Relaxed point defects in Ti3WAl2 (P-3m1)

Each is one defect in a periodic cell, named by the atoms that it adds and removes. Nearby atoms may have rearranged, and its site needn't be the most stable one. Unless it was free, the lattice is the bulk crystal's, which may come from another functional.

One Ti vacancy (Al18Ti26W9), relaxed in r2SCAN:
53
Lattice="6.7154 -3.8772 -5.5087 0 7.7543 -5.5087 6.7154 3.8772 5.5087" pbc="T T T"
W 6.715 3.835 -8.28
Ti 4.439 5.148 -7.274
Ti 8.992 5.148 -7.274
Ti 6.715 1.278 -7.221
Al 6.715 6.462 -7.064
Al 4.469 2.583 -6.686
Al 8.962 2.583 -6.686
Al 2.233 6.455 -6.686
Al 11.198 6.455 -6.686
Al 6.715 -1.292 -6.405
Ti 6.715 3.891 -5.575
Al 6.715 0.878 -4.365
Al 4.454 5.157 -4.432
Al 8.976 5.157 -4.432
Ti 4.571 2.535 -3.839
Ti 8.859 2.535 -3.839
Ti 6.715 6.462 -3.836
Ti 2.243 6.569 -3.839
Ti 11.188 6.569 -3.839
W 4.44 0.021 -2.772
W 8.99 0.021 -2.772
W 2.261 3.89 -2.777
W 6.715 3.896 -2.774
W 11.17 3.89 -2.777
W 4.494 7.745 -2.774
W 8.937 7.745 -2.774
Ti 6.715 1.336 -1.766
Ti 4.495 5.18 -1.785
Ti 8.936 5.18 -1.785
Ti 6.715 9.026 -1.785
Ti 2.226 1.3 -1.712
Ti 11.205 1.3 -1.712
Al 4.48 2.593 -1.177
Al 8.951 2.593 -1.177
Al 6.715 6.462 -1.11
Ti 4.489 -0.007 -0.066
Ti 8.942 -0.007 -0.066
Ti 2.328 3.929 -0.073
Ti 11.103 3.929 -0.073
Ti 6.715 11.528 -0.073
Ti 6.715 3.888 -0.005
Ti 4.486 7.749 -0.005
Ti 8.944 7.749 -0.005
Al 6.715 1.318 1.077
Al 1.88 1.5 1.144
Al 11.551 1.5 1.144
Al 4.494 5.179 1.134
Al 8.937 5.179 1.134
Al 6.715 9.027 1.134
Ti 4.387 2.528 1.67
Ti 9.044 2.528 1.67
Ti 6.715 6.462 1.844
W 6.715 3.851 2.731

One W vacancy (Al18Ti27W8), relaxed in r2SCAN:
53
Lattice="6.7154 -3.8772 -5.5087 0 7.7543 -5.5087 6.7154 3.8772 5.5087" pbc="T T T"
Ti 6.715 3.877 -10.967
Ti 6.715 1.421 -7.329
Ti 4.588 5.105 -7.329
Ti 8.843 5.105 -7.329
Al 6.715 -1.223 -6.571
Al 2.299 6.427 -6.571
Al 11.132 6.427 -6.571
Al 4.402 2.541 -6.548
Al 9.029 2.541 -6.548
Al 6.715 6.549 -6.548
Ti 6.715 3.877 -5.559
Al 6.715 1.223 -4.447
Al 4.417 5.204 -4.447
Al 9.014 5.204 -4.447
Ti 6.715 -1.421 -3.689
Ti 4.5 2.598 -3.736
Ti 8.931 2.598 -3.736
Ti 6.715 6.435 -3.736
Ti 2.127 6.526 -3.689
Ti 11.303 6.526 -3.689
W 4.489 -0.021 -2.754
W 8.942 -0.021 -2.754
W 2.226 3.898 -2.754
W 6.715 3.877 -2.781
W 11.205 3.898 -2.754
W 4.453 7.754 -2.754
W 8.978 7.754 -2.754
Ti 2.215 1.279 -1.773
Ti 6.715 1.329 -1.79
Ti 11.216 1.279 -1.773
Ti 4.509 5.151 -1.79
Ti 8.922 5.151 -1.79
Ti 6.715 9.074 -1.773
Al 4.456 2.573 -1.08
Al 8.975 2.573 -1.08
Al 6.715 6.486 -1.08
Ti 4.479 0.004 0
Ti 8.952 0.004 0
Ti 2.243 3.877 0
Ti 6.715 3.877 0
Ti 11.188 3.877 0
Ti 4.479 7.75 0
Ti 8.952 7.75 0
Al 2.314 1.336 1.04
Al 11.117 1.336 1.04
Al 6.715 8.96 1.04
Al 6.715 1.269 1.08
Al 4.456 5.181 1.08
Al 8.975 5.181 1.08
Ti 4.509 2.603 1.79
Ti 8.922 2.603 1.79
Ti 6.715 6.425 1.79
W 6.715 3.877 2.781

One Al vacancy (Al17Ti27W9), relaxed in r2SCAN:
53
Lattice="6.7154 -3.8772 -5.5087 0 7.7543 -5.5087 6.7154 3.8772 5.5087" pbc="T T T"
W 6.715 3.819 -8.294
Ti 6.715 1.29 -7.248
Ti 4.728 5.314 -7.196
Ti 8.703 5.314 -7.196
Al 4.471 2.65 -6.617
Al 8.96 2.65 -6.617
Al 2.292 6.424 -6.617
Al 11.139 6.424 -6.617
Al 6.715 -1.292 -6.521
Ti 6.715 3.929 -5.483
Ti 4.522 7.728 -5.483
Ti 8.909 7.728 -5.483
Al 6.715 1.277 -4.382
Al 4.464 5.162 -4.405
Al 8.966 5.162 -4.405
Ti 4.476 2.576 -3.755
Ti 8.955 2.576 -3.755
Ti 2.23 6.465 -3.755
Ti 6.715 6.462 -3.84
Ti 11.2 6.465 -3.755
Ti 6.715 -1.292 -3.527
W 4.427 0.029 -2.785
W 9.004 0.029 -2.785
W 2.237 3.876 -2.757
W 6.715 3.862 -2.751
W 11.194 3.876 -2.757
W 4.464 7.762 -2.751
W 8.967 7.762 -2.751
Ti 4.473 5.167 -1.759
Ti 8.958 5.167 -1.759
Ti 6.715 9.051 -1.759
Ti 6.715 1.003 -1.687
Ti 2.237 1.294 -1.74
Ti 11.194 1.294 -1.74
Al 4.536 2.557 -1.108
Al 8.894 2.557 -1.108
Al 6.715 6.462 -1.137
Ti 2.252 3.885 -0.011
Ti 6.715 3.888 -0.01
Ti 11.179 3.885 -0.011
Ti 4.486 7.749 -0.01
Ti 8.945 7.749 -0.01
Ti 6.715 11.616 -0.011
Al 2.226 1.3 1.126
Al 6.715 1.307 1.104
Al 11.205 1.3 1.126
Al 4.488 5.176 1.102
Al 8.943 5.176 1.102
Al 6.715 9.034 1.102
Ti 4.47 2.59 1.753
Ti 8.961 2.59 1.753
Ti 6.715 6.462 1.795
W 6.715 3.879 2.751
